Relaxed structures: amorphous Si83Al17 oxynitride with 5% N

A learned potential made each cell by melting and quenching, and DFT then relaxed it at 0 K.

A cell of the glass, with its volume free (Al6N4O63Si30), relaxed in r2SCAN+rVV10:
103
Lattice="11.1007 0 0 0 11.1007 0 0 0 11.1007" pbc="T T T"
O 7.687 6.518 0.184
O 3.895 9.407 0.577
O 6.836 3.996 0.652
Si 4 2.521 0.759
O 5.339 1.615 0.93
O 8.066 1.554 1.296
O 2.691 1.862 1.45
O 4.27 3.949 1.438
N 1.55 7.795 1.383
O 6.755 10.418 1.421
Si 0.317 11.097 1.355
Si 9.502 2.249 1.518
O 10.455 9.827 1.454
Si 6.628 0.938 1.611
O 8.917 7.891 1.617
Si 5.797 4.346 1.83
Al 7.33 6.737 1.931
Al 2.904 8.949 1.92
O 10.682 1.237 2.074
O 5.83 5.895 2.18
O 1.737 10.663 2.185
O 9.418 3.563 2.394
O 6.586 8.279 2.593
Si 9.76 8.919 2.594
Si 2.67 0.865 2.714
O 0.713 5.246 2.804
Al 0.866 6.978 2.849
O 4.118 0.313 2.962
Si 7.112 10.041 2.99
O 6.12 3.406 3.149
N 6.717 0.787 3.351
O 8.658 9.782 3.402
O 10.75 8.068 3.486
O 8.032 5.797 3.672
N 3.761 8.536 3.655
Si 5.421 8.2 3.773
Al 8.993 4.219 3.936
O 1.941 1.503 3.977
Si 6.794 2.317 4.136
O 6.058 9.725 4.296
Al 5.105 0.219 4.393
Si 0.69 4.938 4.387
O 8.101 2.945 4.755
O 1.337 6.478 4.774
O 5.943 7.059 4.772
O 10.313 4.724 4.941
O 1.701 3.863 5.018
Si 7.384 6.392 5.088
O 5.649 1.808 5.289
Si 3.46 9.2 5.327
Si 1.931 2.304 5.37
O 3.833 10.747 5.446
O 8.426 7.477 5.676
O 1.908 8.876 5.653
Si 1.293 7.462 6.102
O 3.319 2.232 6.169
O 7.114 5.294 6.226
O 0.729 1.658 6.251
O 4.392 8.483 6.461
O 10.896 7.654 6.572
Si 4.832 2.312 6.674
O 5.176 3.824 7.016
Si 9.356 7.717 6.97
O 2.182 6.807 7.29
Si 6.092 5.08 7.496
O 9.084 9.164 7.618
O 5.158 6.384 7.731
O 5.298 1.264 7.795
Si 0.636 1.454 7.844
Si 5.101 7.996 7.841
O 6.624 8.539 8.01
O 9.062 6.601 8.14
O 0.54 11.012 8.327
O 0.291 5.463 8.42
O 2.011 2.04 8.471
O 10.528 2.331 8.494
O 2.762 4.587 8.641
Si 1.851 5.917 8.598
Si 7.851 9.395 8.645
O 7.505 10.963 8.592
O 6.86 4.749 8.834
Si 6.261 0.813 9.048
Si 10.053 5.905 9.212
O 4.33 8.541 9.162
Si 2.36 3.248 9.463
O 2.83 10.629 9.588
O 6.912 2.104 9.718
O 9.435 4.431 9.704
Si 1.239 10.482 9.695
Si 10.546 3.185 9.865
O 1.947 6.671 10.013
O 0.825 8.981 10.042
O 5.362 10.9 9.963
Al 7.295 3.743 10.123
O 8.331 8.857 10.126
Si 4.142 9.839 10.145
O 3.631 2.76 10.313
O 0.973 3.575 10.284
N 10.374 6.94 10.567
O 0.703 0.313 10.931
Si 0.927 7.594 10.902
Si 8.841 7.609 11.042
O 9.865 2.429 11.065

A cell of the glass, with its volume free (Al6N2O62Si28), relaxed in r2SCAN+rVV10:
98
Lattice="10.848 0 0 0 10.848 0 0 0 10.848" pbc="T T T"
Si 3.944 10.71 0.149
O 0.351 10.651 0.247
Si 2.257 2.292 0.288
O 2.701 3.827 0.267
O 8.403 6.268 0.251
Si 1.446 6.927 0.275
Al 6.66 5.541 0.417
O 0.003 6.175 0.464
O 3.562 1.368 0.606
Si 5.949 8.513 0.612
Si 8.664 9.662 0.625
O 9.429 3.762 0.655
O 5.719 6.959 0.852
O 9.804 8.534 0.913
Si 9.57 6.96 1.135
O 7.376 8.899 1.258
N 4.815 9.7 1.288
O 1.23 1.941 1.487
O 8.734 0.12 1.583
Si 0.918 0.365 1.686
O 1.922 6.917 1.853
O 2.165 10.245 1.986
Si 8.815 3.689 2.095
O 7.303 4.602 2.077
O 8.154 2.338 2.629
O 9.313 6.689 2.721
O 6.314 0.586 2.752
Si 7.922 0.776 2.814
Si 5.343 10.171 2.88
O 0.069 0.357 3.07
Si 2.721 6.497 3.238
O 9.823 4.117 3.314
O 3.269 4.971 3.275
Al 2.805 9.341 3.288
O 3.633 7.821 3.41
Si 6.612 4.745 3.631
O 6.02 6.234 3.56
O 6.087 8.95 3.617
O 9.547 9.074 3.596
O 5.413 3.732 3.946
O 4.045 10.541 3.877
Si 9.214 7.578 4.081
O 1.216 8.961 4.114
Si 10.699 10.039 4.131
O 8.362 0.293 4.306
O 3.237 2.397 4.423
Si 3.841 3.878 4.388
Si 6.259 7.576 4.428
O 1.846 6.509 4.645
O 7.778 4.502 4.729
O 7.823 7.502 4.842
Si 9.304 3.898 4.859
O 10.322 7.25 5.209
Al 3.59 0.91 5.268
O 9.449 2.349 5.254
Si 1.009 7.702 5.295
Si 8.483 1.141 5.704
O 5.387 7.462 5.739
O 10.752 10.417 5.674
O 3.702 4.523 5.893
O 2.341 0.006 6.027
O 7.063 1.839 6.038
O 10.093 4.611 6.062
O 4.686 1.058 6.588
O 1.322 8.482 6.671
Si 1.129 10.137 6.767
O 8.894 0.295 6.979
Si 6.009 1.621 7.24
Si 3.012 5.198 7.193
O 1.42 5.074 7.271
O 3.43 6.763 7.286
Si 4.974 7.305 7.284
Si 0.051 4.206 7.428
O 0.454 2.606 7.495
O 5.001 8.904 7.728
O 5.824 6.153 8.037
O 5.933 2.94 8.123
O 6.69 0.259 8.169
N 0.763 10.617 8.397
O 3.609 4.465 8.563
Al 8.567 0.331 8.664
Si 0.337 1.513 8.721
O 10.094 4.667 8.736
Al 5.902 4.541 8.8
Si 5.651 9.915 8.811
O 9.663 1.564 9.244
O 4.848 0.148 9.678
O 1.53 1.971 9.735
O 7.345 4.587 9.829
O 6.152 8.816 9.879
Si 1.18 9.815 9.93
O 8.563 10.003 9.919
Al 9.072 4.755 10.109
Si 3.485 4.856 10.167
O 1.038 8.211 10.195
O 2.746 9.954 10.244
O 2.646 6.226 10.296
O 5.073 4.807 10.488

A cell of the glass, with its volume free (Al6N4O61Si29), relaxed in r2SCAN+rVV10:
100
Lattice="11.0642 0 0 0 11.0642 0 0 0 11.0642" pbc="T T T"
Al 2.437 3.03 0.184
Si 9.498 9.641 0.166
O 3.229 8.198 0.295
O 6.444 6.766 0.382
Si 4.508 9.243 0.495
O 10.476 4.353 0.662
O 3.842 10.646 0.86
O 8.882 10.905 0.948
Si 2.304 0.047 0.987
Si 9.405 5.46 0.983
O 10.555 8.807 1.009
Si 9.219 1.392 1.221
O 2.299 1.614 1.158
O 3.016 4.207 1.409
Al 2.682 6.049 1.525
O 8.001 4.929 1.684
O 7.929 2.182 1.788
O 5.271 8.594 1.774
Si 5.747 7.042 1.868
N 4.439 6.011 2.248
O 10.405 1.477 2.305
Al 0.631 8.766 2.288
O 1.586 10.322 2.313
O 5.676 3.482 2.369
N 9.84 6.291 2.44
Si 4.294 4.307 2.49
O 1.368 7.016 2.533
Si 6.769 2.389 2.881
Si 8.213 5.949 2.963
O 6.984 6.985 2.963
O 6.101 0.963 3.112
O 1.017 4.592 3.223
Si 0.209 6.021 3.324
O 3.717 0.029 3.563
O 3.508 3.704 3.787
O 10.918 8.821 3.782
Si 10.781 1.628 3.864
Al 2.099 0.117 4.04
N 1.376 1.878 4.08
Si 1.926 3.497 4.127
Si 5.124 0.279 4.2
O 7.403 2.819 4.355
O 9.97 2.939 4.406
O 8.287 5.208 4.381
O 10.362 0.241 4.601
O 8.534 9.373 4.62
O 5.847 9.954 4.639
Si 10.108 9.7 4.823
Si 8.644 3.706 4.86
O 10.779 6.165 4.878
O 4.896 1.315 5.447
O 1.918 10.157 5.444
Si 7.211 9.755 5.468
O 1.849 4.213 5.592
O 5.421 3.919 5.954
O 7.516 0.095 6.175
Si 10.046 5.825 6.28
O 10.681 9.244 6.288
O 9.213 4.262 6.373
O 4.133 6.319 6.459
O 6.973 8.585 6.544
Si 5.126 2.415 6.572
Si 1.219 9.335 6.623
O 6.759 6 6.735
Si 5.359 5.275 6.836
O 1.902 7.785 6.776
O 9.08 6.942 6.858
Si 1.23 4.236 7.056
O 0.209 5.5 7.273
Si 7.545 7.291 7.316
O 0.486 2.888 7.394
Si 2.917 6.717 7.436
O 3.78 2.661 7.486
Si 7.551 0.879 7.591
O 8.917 1.691 7.571
O 6.318 1.961 7.561
Al 9.845 3.08 7.729
O 2.495 4.922 7.971
O 1.289 10.092 8.072
O 5.047 4.815 8.373
Si 3.777 3.839 8.611
O 7.379 10.879 8.777
O 3.326 7.193 8.908
N 7.282 7.64 8.921
O 9.746 3.929 9.209
Al 6.893 9.411 9.462
Si 0.745 9.788 9.568
O 1.063 8.204 9.777
O 10.207 9.998 9.796
O 3.675 3.315 10.068
O 1.044 3.106 10.241
Si 2.376 7.401 10.217
O 5.379 9.386 10.245
Si 10.556 3.33 10.453
Si 7.672 7.217 10.49
O 1.518 10.639 10.703
O 9.005 6.353 10.761
O 9.75 1.989 10.901
O 8.075 8.832 10.908
O 2.007 6.058 10.984

A cell of the glass, with its volume free (Al5N3O61Si29), relaxed in r2SCAN+rVV10:
98
Lattice="10.991 0 0 0 10.991 0 0 0 10.991" pbc="T T T"
O 2.178 6.052 0.146
Si 7.942 9.032 0.099
Si 6.906 2.114 0.152
O 8.247 7.307 0.274
O 1.283 8.567 0.291
O 3.915 7.944 0.422
Si 4.834 9.279 0.398
O 6.064 5.8 0.779
O 3.468 3.943 0.903
Si 0.856 10.016 0.924
Si 10.87 2.654 1.303
O 8.287 10.015 1.276
O 2.248 10.693 1.412
O 1.439 2.359 1.522
Si 7.258 6.506 1.599
O 6.944 2.346 1.737
O 4.764 10.117 1.789
O 9.929 1.541 1.916
O 10.66 4.163 1.872
O 8.346 5.341 1.894
O 3.899 1.69 1.979
Si 2.861 2.926 1.994
Si 3.546 0.117 2.24
O 10.509 6.86 2.316
N 10.865 9.723 2.256
Al 9.438 10.883 2.265
Si 9.836 5.383 2.535
N 6.831 7.612 2.692
Si 10.612 8.316 3.109
Al 7.201 1.981 3.357
O 2.662 3.68 3.402
O 8.415 0.436 3.654
O 3.346 0.114 3.842
O 9.166 8.606 3.811
Si 7.686 7.973 4.019
O 9.648 5.145 4.121
N 6.036 0.819 4.229
O 0.677 8.148 4.329
O 7.652 3.089 4.594
O 1.527 5.765 4.638
Si 7.315 10.881 4.714
Si 2.195 4.318 4.806
Si 4.489 0.635 4.873
O 7.04 9.253 4.975
O 7.871 6.867 5.2
Si 0.853 6.997 5.439
Si 9.104 5.836 5.484
O 4.059 2.013 5.611
O 1.134 3.352 5.567
O 3.515 4.541 5.71
O 4.595 10.389 5.885
Si 7.463 3.513 6.13
O 10.416 6.559 6.1
O 10.235 1.707 6.228
O 7.947 0.05 6.283
Si 4.388 3.383 6.411
O 5.915 3.851 6.45
O 8.445 4.757 6.468
O 1.768 7.539 6.643
Si 0.376 2.718 6.839
Al 7.314 9.29 6.82
Si 8.949 1.191 7.102
O 7.877 2.382 7.227
O 8.875 8.835 7.241
Si 4.522 10.054 7.444
O 5.833 9.111 7.674
O 2.988 9.594 7.726
O 1.497 1.965 7.803
O 3.846 3.227 7.929
O 10.742 3.779 7.885
Si 1.838 8.474 7.956
O 4.806 0.483 8.211
O 0.329 9.018 8.337
O 9.562 0.621 8.441
Si 9.74 8.663 8.563
Si 2.613 2.632 8.751
O 9.602 7.095 8.946
O 2.425 7.575 9.159
O 7.219 5.789 9.448
O 1.963 3.966 9.626
Al 10.885 4.017 9.577
Si 4.469 0.67 9.784
O 4.472 5.164 9.85
O 8.887 9.368 9.804
O 3.168 1.648 9.89
Si 8.714 6.225 9.942
Al 9.823 0.959 10.137
Si 6.044 5.039 10.341
O 9.722 5.052 10.33
O 4.066 10.175 10.268
O 6.516 3.519 10.411
O 8.245 1.459 10.602
O 10.692 2.589 10.612
Si 3.08 4.826 10.628
O 5.677 1.139 10.696
Si 2.458 7.613 10.772
O 6.339 8.984 10.861
O 0.037 10.914 10.857

A cell of the glass, with its volume free (Al7N3O62Si28), relaxed in r2SCAN+rVV10:
100
Lattice="11.3819 0 0 0 11.3819 0 0 0 11.3819" pbc="T T T"
O 10.422 3.098 0.052
Si 8.821 3.385 0.148
Si 2.449 10.257 0.067
Al 5.144 10.038 0.232
O 8.037 1.96 0.314
O 1.655 2.66 0.537
O 3.557 4.586 0.614
Al 2.325 5.789 0.557
O 5.72 8.466 0.67
Si 3.424 3.021 0.759
O 0.801 5.099 0.846
Si 6.763 7.222 0.795
O 1.405 9.313 0.773
Si 0.289 3.605 0.928
O 3.136 7.289 1.084
O 3.692 10.671 1.238
O 8.407 4.279 1.448
O 8.125 7.757 1.562
O 6.314 5.905 1.707
Al 1.943 8.229 2.047
O 4 2.458 2.15
O 11.123 3.369 2.417
Si 7.403 4.969 2.512
O 0.929 7.114 2.851
Si 3.489 10.528 2.929
Si 8.216 7.618 3.2
O 2.608 9.264 3.256
O 2.746 0.509 3.35
O 5.007 10.274 3.434
Si 3.2 2.065 3.504
O 6.77 3.812 3.497
O 8.169 6.013 3.502
O 2.004 3.124 3.588
O 6.9 8.39 3.742
Si 0.478 3.603 3.815
O 9.521 8.186 3.957
O 0.447 5.092 4.42
Si 1.085 6.594 4.359
Si 5.772 9.262 4.476
O 2.702 6.472 4.708
O 4.092 2.135 4.796
O 11.081 2.565 4.76
Si 7.104 3.153 4.929
O 6.978 1.536 5.028
O 4.746 8.221 5.162
O 8.536 3.653 5.463
N 0.354 7.632 5.535
Si 10.15 8.329 5.451
O 6.482 10.261 5.52
Si 3.724 7.136 5.777
O 10.313 9.918 5.798
O 5.905 3.647 6.056
Si 6.757 0.329 6.166
Si 0.19 2.171 6.229
O 0.544 0.622 6.294
Al 4.722 2.198 6.33
O 1.549 3.027 6.472
O 4.623 5.948 6.467
O 9.097 7.743 6.566
O 2.808 7.82 6.904
Si 11.256 10.673 6.891
O 8.084 0.169 7.047
O 5.471 0.837 7.01
Si 9.062 3.499 6.996
Si 1.21 8.109 6.989
O 10.344 2.544 7.208
Si 5.161 4.656 7.198
O 1.109 9.712 7.227
O 3.953 3.44 7.412
O 9.388 4.942 7.609
O 7.792 2.893 7.798
Si 2.272 3.538 7.821
O 2.079 5.061 8.119
O 6.896 7.34 8.08
Si 8.453 7.839 8.06
O 0.53 7.42 8.241
O 10.371 11.071 8.191
Si 8.767 10.936 8.383
N 6.066 4.861 8.618
O 8.424 9.371 8.566
O 1.887 2.468 8.926
Si 7.145 3.581 9.133
Al 1.055 6.055 9.118
Si 9.569 5.32 9.204
O 9.186 6.904 9.167
Si 6.147 6.515 9.274
O 4.69 7.072 9.559
O 8.237 0.368 9.659
O 11.073 5.143 9.678
O 6.392 2.327 9.834
N 8.455 4.223 10.052
Al 2.212 1.701 10.395
O 2.153 6.601 10.36
O 1.84 0.062 10.625
Si 7.152 1.093 10.622
O 3.649 9.444 10.595
O 6.972 6.626 10.68
Al 3.544 7.648 10.686
O 3.827 2.082 10.922
O 6.155 11.354 11.208

A cell of the glass, with its volume free (Al6N4O63Si30), relaxed in r2SCAN+rVV10:
103
Lattice="11.4841 0 0 0 11.4841 0 0 0 11.4841" pbc="T T T"
O 8.065 8.18 0.009
Si 6.468 8.407 0.014
Si 9.019 11.343 0.107
Al 3.261 0.803 0.391
O 7.46 11.311 0.499
O 3.34 6.886 0.551
N 4.769 11.401 0.641
Si 4.886 3.211 0.709
O 4.907 4.804 0.772
Si 1.716 3.248 0.949
O 3.328 2.609 1.063
O 1.683 4.771 1.431
O 9.753 10.668 1.412
O 6.064 2.563 1.578
O 6.187 8.754 1.59
O 2.428 0.037 1.777
O 0.885 2.33 1.928
Si 3.44 7.401 2.101
Al 3.995 10.589 2.098
O 3.424 8.978 2.234
O 8.718 1.157 2.625
Al 7.419 2.221 2.564
Al 1.225 0.865 2.749
O 4.868 6.793 2.677
Si 6.078 7.828 2.915
Si 9.726 11.413 2.915
Si 1.818 5.182 3.002
O 2.268 6.728 3.009
O 11.253 0.199 3.3
O 7.486 7.157 3.363
O 4.51 11.359 3.617
O 2.882 4.173 3.668
O 0.32 5.092 3.685
O 7.533 3.218 3.905
O 2.312 1.331 4.171
O 5.622 8.77 4.154
O 9.133 10.68 4.276
Si 3.58 0.444 4.746
Al 2.816 2.948 4.848
N 9.263 5.681 4.803
Si 10.855 5.676 4.821
Si 8.276 6.987 4.785
O 9.107 8.308 5.253
Si 7.644 3.147 5.49
O 4.217 1.836 5.582
Si 8.777 9.864 5.617
Si 6.107 8.716 5.676
O 6.833 7.173 5.882
O 7.173 9.884 5.898
O 3.128 10.858 5.858
O 6.835 1.762 5.973
O 1.778 3.429 6.048
O 0.276 6.233 5.996
O 9.16 2.963 6.094
O 6.86 4.385 6.097
O 4.874 8.966 6.663
Si 5.464 1.577 6.766
Al 6.196 5.705 6.919
O 4.499 5.501 7.125
Si 4.097 10.338 7.068
O 9.367 10.285 7.081
O 5.159 0.062 7.242
O 1.766 7.998 7.288
Si 0.952 6.587 7.42
Si 9.721 3.249 7.592
O 11.287 3.629 7.63
Si 1.424 3.755 7.556
N 1.979 5.338 7.973
O 5.415 2.519 8.071
O 8.987 4.536 8.189
Si 3.599 5.819 8.411
O 3.207 9.986 8.361
O 9.334 1.972 8.527
O 2.092 2.617 8.488
O 6.784 5.903 8.513
O 11.317 6.832 8.561
Si 2.601 8.509 8.616
Si 9.543 9.791 8.642
O 3.761 7.418 8.761
O 11.122 9.427 8.755
O 8.748 8.383 8.986
Si 7.845 4.967 9.237
O 0.077 1.201 9.485
Si 6.029 2.404 9.589
Si 0.056 8.098 9.575
Si 9.975 1.089 9.719
Si 1.483 1.911 9.808
O 7.17 3.561 9.807
O 6.35 0.836 9.902
O 4.011 5.258 9.897
O 1.621 8.367 9.912
N 9.313 10.974 9.867
O 8.613 5.912 10.327
O 2.483 0.826 10.379
Si 8.98 7.491 10.368
O 6.07 9.66 10.548
O 4.867 2.722 10.657
O 10.539 7.763 10.802
O 1.278 3.126 10.895
O 5.737 7.033 11.059
Si 6.078 11.216 11.122
O 9.559 1.416 11.282
Si 4.478 6.026 11.256
